Relaxed structures from a DFT study of the reaction As (adatom) + P (top layer) → As (top layer) + P (adatom) (an adatom's exchange into the top layer) on clean InP(110)

They can include metastable forms and reference structures, such as a clean host or a free molecule. Learned potentials proposed many of the starting structures, and made any amorphous part.

A slab (AsH12In30P30, net moment 1 μB), relaxed in r2SCAN+rVV10 with the first 24 atoms held:
73
Lattice="12.4857 0 0 0 11.7716 0 0 0 25" pbc="T T F"
H 0 1.01 6
H 4.162 1.01 6
H 8.324 1.01 6
H 0 6.896 6
H 4.162 6.896 6
H 8.324 6.896 6
H 2.081 3.589 6.261
H 6.243 3.589 6.261
H 10.405 3.589 6.261
H 2.081 9.475 6.261
H 6.243 9.475 6.261
H 10.405 9.475 6.261
In 0 0 7.429
In 4.162 0 7.429
In 8.324 0 7.429
P 2.081 4.414 7.429
P 6.243 4.414 7.429
P 10.405 4.414 7.429
In 0 5.886 7.429
In 4.162 5.886 7.429
In 8.324 5.886 7.429
P 2.081 10.3 7.429
P 6.243 10.3 7.429
P 10.405 10.3 7.429
P 4.167 1.389 9.533
P 8.32 1.386 9.539
P 12.483 1.387 9.534
In 2.084 2.857 9.475
In 6.244 2.869 9.487
In 10.402 2.857 9.472
P -0.001 7.289 9.517
P 4.169 7.275 9.534
P 8.319 7.274 9.536
In 2.087 8.747 9.47
In 6.246 8.759 9.485
In 10.396 8.755 9.485
In 0.022 5.786 11.546
P 2.091 4.302 11.583
P 6.24 4.292 11.618
P 10.413 4.335 11.561
In 4.17 5.789 11.584
In 8.306 5.787 11.588
P 2.084 10.196 11.572
P 6.242 10.191 11.608
P 10.384 10.178 11.613
In 4.164 11.682 11.588
In 8.319 11.692 11.607
In 12.473 11.652 11.568
P 12.481 7.266 13.605
P 0.021 1.365 13.65
P 4.15 1.398 13.674
P 8.363 1.445 13.676
In 2.062 2.883 13.737
In 10.494 2.914 13.686
P 8.311 7.246 13.683
P 4.14 7.275 13.671
In 2.064 8.76 13.71
In 6.236 2.869 13.791
In 6.24 8.744 13.759
In 10.4 8.73 13.772
In 4.039 5.393 15.339
In 4.156 11.263 15.319
In 8.336 11.303 15.312
In 12.482 11.255 15.325
In 8.097 5.433 15.418
In 0.117 5.715 15.589
P 10.007 3.874 16.021
P 1.986 4.112 15.984
P 6.072 4.131 16.037
P 2.077 10.005 15.955
P 6.255 10.05 15.965
P 10.396 10.027 15.982
As 10.523 5.855 17.099

A slab (AsH12In30P30, net moment 1 μB), relaxed in r2SCAN+rVV10 with the first 24 atoms held:
73
Lattice="12.4857 0 0 0 11.7716 0 0 0 25" pbc="T T F"
H 0 1.01 6
H 4.162 1.01 6
H 8.324 1.01 6
H 0 6.896 6
H 4.162 6.896 6
H 8.324 6.896 6
H 2.081 3.589 6.261
H 6.243 3.589 6.261
H 10.405 3.589 6.261
H 2.081 9.475 6.261
H 6.243 9.475 6.261
H 10.405 9.475 6.261
In 0 0 7.429
In 4.162 0 7.429
In 8.324 0 7.429
P 2.081 4.414 7.429
P 6.243 4.414 7.429
P 10.405 4.414 7.429
In 0 5.886 7.429
In 4.162 5.886 7.429
In 8.324 5.886 7.429
P 2.081 10.3 7.429
P 6.243 10.3 7.429
P 10.405 10.3 7.429
P 4.166 1.383 9.538
P 8.324 1.385 9.538
P 12.481 1.383 9.538
In 2.081 2.846 9.455
In 6.246 2.864 9.484
In 10.401 2.864 9.484
P 4.167 7.287 9.521
P 8.324 7.269 9.541
P 12.481 7.287 9.521
In 2.081 8.756 9.485
In 6.25 8.755 9.48
In 10.398 8.755 9.48
P 2.081 4.36 11.517
P 6.249 4.293 11.608
P 10.399 4.293 11.608
In 4.196 5.798 11.562
In 8.324 5.785 11.597
In 12.452 5.798 11.563
P 2.081 10.183 11.609
P 6.252 10.183 11.603
P 10.396 10.183 11.603
In 4.169 11.662 11.586
In 8.324 11.686 11.601
In 12.478 11.662 11.587
In 2.082 2.865 13.56
P 0.001 7.242 13.645
P 4.161 7.242 13.645
P 0.001 1.397 13.668
P 4.162 1.396 13.668
P 8.324 1.415 13.683
P 8.324 7.261 13.691
In 6.232 2.894 13.79
In 10.416 2.894 13.79
In 2.081 8.717 13.753
In 6.232 8.732 13.75
In 10.415 8.732 13.751
In 0.012 11.264 15.322
In 4.151 11.263 15.322
In 8.324 11.269 15.315
In 8.323 5.395 15.392
In 4.218 5.517 15.499
In 12.428 5.516 15.498
P 2.078 3.982 15.904
P 6.243 4.138 16.037
P 10.402 4.138 16.038
P 2.081 10.005 15.974
P 6.239 10.03 15.965
P 10.409 10.03 15.965
As 2.082 6.067 17.051

A slab (AsH12In30P30, net moment 1 μB), relaxed in r2SCAN+rVV10 with the first 24 atoms held:
73
Lattice="12.4857 0 0 0 11.7716 0 0 0 25" pbc="T T F"
H 0 1.01 6
H 4.162 1.01 6
H 8.324 1.01 6
H 0 6.896 6
H 4.162 6.896 6
H 8.324 6.896 6
H 2.081 3.589 6.261
H 6.243 3.589 6.261
H 10.405 3.589 6.261
H 2.081 9.475 6.261
H 6.243 9.475 6.261
H 10.405 9.475 6.261
In 0 0 7.429
In 4.162 0 7.429
In 8.324 0 7.429
P 2.081 4.414 7.429
P 6.243 4.414 7.429
P 10.405 4.414 7.429
In 0 5.886 7.429
In 4.162 5.886 7.429
In 8.324 5.886 7.429
P 2.081 10.3 7.429
P 6.243 10.3 7.429
P 10.405 10.3 7.429
P 4.17 1.402 9.527
P 8.324 1.391 9.532
P 12.477 1.402 9.528
In 2.081 2.859 9.477
In 6.253 2.866 9.48
In 10.396 2.867 9.481
P 4.169 7.269 9.531
P 12.478 7.269 9.532
In 2.081 8.735 9.45
In 6.251 8.754 9.487
In 10.396 8.754 9.487
P 8.324 7.256 9.553
In 4.185 5.717 11.54
In 12.463 5.718 11.542
P 2.08 10.287 11.489
P 6.25 4.239 11.632
P 10.399 4.239 11.634
P 2.081 4.263 11.607
In 8.324 5.74 11.597
P 6.264 10.234 11.589
P 10.383 10.234 11.589
In 4.191 11.724 11.597
In 12.455 11.724 11.597
In 8.323 11.757 11.635
In 2.082 8.661 13.423
P 4.183 7.266 13.53
P 12.466 7.265 13.535
P 8.324 7.253 13.65
In 6.255 8.721 13.672
In 10.393 8.721 13.673
P 0.024 1.352 13.76
P 4.138 1.356 13.759
P 8.321 1.464 13.763
In 2.08 2.921 13.827
In 6.186 2.94 13.902
In 10.457 2.933 13.9
In 4.283 11.158 15.332
In 12.371 11.152 15.332
In 8.326 11.26 15.316
In 8.32 5.435 15.42
In 0.129 5.737 15.557
In 4.023 5.757 15.565
P 2.086 9.848 15.758
P 2.081 4.193 16.009
P 10.494 4.345 16.039
P 6.143 4.354 16.041
P 6.311 9.899 15.979
P 10.34 9.898 15.979
As 2.085 7.713 16.741

A slab (AsH12In30P30, net moment 1 μB), relaxed in r2SCAN+rVV10 with the first 24 atoms held:
73
Lattice="12.4857 0 0 0 11.7716 0 0 0 25" pbc="T T F"
H 0 1.01 6
H 4.162 1.01 6
H 8.324 1.01 6
H 0 6.896 6
H 4.162 6.896 6
H 8.324 6.896 6
H 2.081 3.589 6.261
H 6.243 3.589 6.261
H 10.405 3.589 6.261
H 2.081 9.475 6.261
H 6.243 9.475 6.261
H 10.405 9.475 6.261
In 0 0 7.429
In 4.162 0 7.429
In 8.324 0 7.429
P 2.081 4.414 7.429
P 6.243 4.414 7.429
P 10.405 4.414 7.429
In 0 5.886 7.429
In 4.162 5.886 7.429
In 8.324 5.886 7.429
P 2.081 10.3 7.429
P 6.243 10.3 7.429
P 10.405 10.3 7.429
P 0.003 1.387 9.534
P 4.165 1.386 9.539
P 8.318 1.389 9.533
In 2.084 2.857 9.472
In 6.241 2.87 9.487
In 10.402 2.857 9.475
P 0.001 7.289 9.517
P 4.166 7.274 9.536
P 8.317 7.275 9.534
In 10.398 8.747 9.47
In 2.09 8.755 9.485
In 6.24 8.759 9.485
In 12.463 5.786 11.545
P 2.073 4.335 11.562
P 6.245 4.292 11.617
P 10.394 4.303 11.584
In 4.179 5.788 11.587
In 8.315 5.789 11.583
P 2.102 10.177 11.613
P 6.244 10.19 11.608
P 10.401 10.197 11.571
In 0.012 11.652 11.569
In 4.167 11.692 11.607
In 8.322 11.682 11.587
P 0.004 7.268 13.603
P 4.123 1.444 13.675
P 8.337 1.398 13.674
P 12.464 1.366 13.65
In 1.993 2.914 13.688
In 10.423 2.884 13.738
P 4.175 7.246 13.683
P 8.345 7.275 13.67
In 10.42 8.761 13.709
In 6.25 2.868 13.79
In 2.086 8.729 13.773
In 6.246 8.744 13.759
In 8.448 5.391 15.336
In 0.004 11.256 15.324
In 4.15 11.303 15.311
In 8.33 11.263 15.319
In 4.388 5.43 15.415
In 12.365 5.718 15.588
P 2.478 3.873 16.021
P 6.414 4.13 16.035
P 10.5 4.112 15.985
P 2.089 10.028 15.982
P 6.231 10.049 15.966
P 10.409 10.005 15.955
As 1.962 5.858 17.094

A slab (AsH12In30P30, net moment 1 μB), relaxed in r2SCAN+rVV10 with the first 24 atoms held:
73
Lattice="12.4857 0 0 0 11.7716 0 0 0 25" pbc="T T F"
H 0 1.01 6
H 4.162 1.01 6
H 8.324 1.01 6
H 0 6.896 6
H 4.162 6.896 6
H 8.324 6.896 6
H 2.081 3.589 6.261
H 6.243 3.589 6.261
H 10.405 3.589 6.261
H 2.081 9.475 6.261
H 6.243 9.475 6.261
H 10.405 9.475 6.261
In 0 0 7.429
In 4.162 0 7.429
In 8.324 0 7.429
P 2.081 4.414 7.429
P 6.243 4.414 7.429
P 10.405 4.414 7.429
In 0 5.886 7.429
In 4.162 5.886 7.429
In 8.324 5.886 7.429
P 2.081 10.3 7.429
P 6.243 10.3 7.429
P 10.405 10.3 7.429
In 2.081 2.849 9.449
P 4.169 1.383 9.532
P 12.479 1.384 9.532
In 6.251 2.868 9.487
In 10.396 2.868 9.487
P 4.171 7.288 9.528
P 8.324 7.277 9.532
P 12.477 7.288 9.527
In 2.081 8.745 9.477
In 6.252 8.753 9.481
In 10.396 8.753 9.481
P 8.324 1.37 9.553
P 2.081 4.402 11.487
In 4.185 11.605 11.543
In 12.463 11.604 11.542
P 6.264 4.349 11.589
P 10.384 4.348 11.589
In 4.192 5.839 11.597
In 12.455 5.839 11.597
In 8.324 5.871 11.634
P 2.081 10.149 11.607
P 6.25 10.126 11.633
P 10.398 10.125 11.633
In 8.324 11.626 11.597
In 2.08 2.778 13.422
P 4.181 1.381 13.534
P 12.466 1.381 13.532
P 8.324 1.368 13.65
In 6.255 2.836 13.674
In 10.393 2.836 13.673
P 0.024 7.24 13.76
P 4.138 7.24 13.76
P 8.324 7.351 13.762
In 2.08 8.807 13.827
In 6.189 8.824 13.901
In 10.459 8.824 13.902
In 4.28 5.27 15.333
In 12.369 5.27 15.333
In 8.325 5.376 15.316
In 8.325 11.322 15.421
In 0.138 11.638 15.564
In 4.027 11.633 15.562
P 2.081 3.959 15.756
P 6.31 4.014 15.979
P 10.339 4.014 15.979
P 2.081 10.077 16.009
P 6.148 10.236 16.04
P 10.502 10.237 16.041
As 2.079 1.828 16.744

A slab (AsH12In30P30, net moment 1 μB), relaxed in r2SCAN+rVV10 with the first 24 atoms held:
73
Lattice="12.4857 0 0 0 11.7716 0 0 0 25" pbc="T T F"
H 0 1.01 6
H 4.162 1.01 6
H 8.324 1.01 6
H 0 6.896 6
H 4.162 6.896 6
H 8.324 6.896 6
H 2.081 3.589 6.261
H 6.243 3.589 6.261
H 10.405 3.589 6.261
H 2.081 9.475 6.261
H 6.243 9.475 6.261
H 10.405 9.475 6.261
In 0 0 7.429
In 4.162 0 7.429
In 8.324 0 7.429
P 2.081 4.414 7.429
P 6.243 4.414 7.429
P 10.405 4.414 7.429
In 0 5.886 7.429
In 4.162 5.886 7.429
In 8.324 5.886 7.429
P 2.081 10.3 7.429
P 6.243 10.3 7.429
P 10.405 10.3 7.429
P -0.001 1.389 9.531
P 4.166 1.391 9.534
P 8.319 1.391 9.534
In 2.084 2.861 9.478
In 6.243 2.871 9.488
In 10.403 2.858 9.472
P 0.001 7.288 9.52
P 4.169 7.271 9.535
P 8.32 7.27 9.538
In 2.091 8.746 9.47
In 6.244 8.755 9.482
In 10.395 8.751 9.481
P 2.091 4.305 11.59
P 6.24 4.294 11.62
P 10.416 4.33 11.57
In 0.02 5.787 11.552
In 4.171 5.79 11.588
In 8.308 5.781 11.589
P 2.091 10.194 11.572
P 6.236 10.19 11.601
P 10.38 10.188 11.597
In 12.48 11.644 11.556
In 4.165 11.692 11.595
In 8.308 11.691 11.595
P 0.038 1.349 13.637
P 12.468 7.288 13.601
P 4.163 1.412 13.684
P 8.353 1.434 13.662
In 2.066 2.884 13.742
In 10.498 2.871 13.672
P 4.142 7.278 13.671
P 8.314 7.258 13.671
In 2.068 8.764 13.715
In 6.252 2.894 13.807
In 6.239 8.751 13.752
In 10.389 8.756 13.755
In 4.158 11.267 15.319
In 8.333 11.305 15.31
In 12.483 11.252 15.323
In 4.051 5.422 15.369
In 8.108 5.532 15.491
In 0.019 5.755 15.594
P 9.933 3.763 16.008
P 6.102 4.165 16.048
P 2.081 10.008 15.96
P 6.255 10.047 15.964
P 10.394 10.032 15.978
As 1.941 4.1 16.105
P 10.401 5.658 16.949
